Relaxed point defects in IrP3Si5 (P1)

Each is one defect in a periodic cell, named by the atoms that it adds and removes. Nearby atoms may have rearranged, and its site needn't be the most stable one. Unless it was free, the lattice is the bulk crystal's, which may come from another functional.

One interstitial He atom (HeIr2P6Si10), relaxed in r2SCAN with the lattice free:
19
Lattice="3.0925 -5.4252 0.0078 2.6898 0.3094 -5.7737 9.9903 0.0233 -0.0093" pbc="T T T"
Si 5.085 -2.915 -5.067
Si 10.021 -2.88 -5.103
Si 6.21 -0.925 -4.48
Si 11.196 -0.9 -4.488
P 7.388 -5.116 -3.923
P 12.394 -5.001 -3.934
Si 8.584 -3.357 -3.324
Si 3.667 -3.303 -3.276
He 9.765 -1.641 -2.618
P 7.178 -1.712 -2.538
P 12.215 -1.708 -2.51
Si 3.478 0.012 -1.797
Si 8.432 0.077 -1.8
P 4.699 -4.064 -1.41
P 9.669 -4.03 -1.414
Si 5.807 -2.125 -0.739
Si 10.854 -2.141 -0.668
Ir 3.142 -5.411 -0.016
Ir 8.132 -5.371 -0.025
